Relaxed crystal structures

MnFeN2 (F-43m), relaxed in r2SCAN:
{"group": "F-43m", "cell": {"a": 8.84}, "sites": [["Fe", "16e", 0.1243, 0.1243, 0.1243], ["Mn", "16e", 0.6261, 0.6261, 0.6261], ["N", "4a", 0, 0, 0], ["N", "4b", 0.5, 0.5, 0.5], ["N", "24g", -0.0001, 0.25, 0.25]]}

Zn4Fe4N7 (F-43m), relaxed in r2SCAN:
{"group": "F-43m", "cell": {"a": 9.023}, "sites": [["Fe", "16e", 0.1243, 0.1243, 0.1243], ["Zn", "16e", 0.637, 0.637, 0.637], ["N", "4a", 0, 0, 0], ["N", "24g", 0.0104, 0.25, 0.25]]}
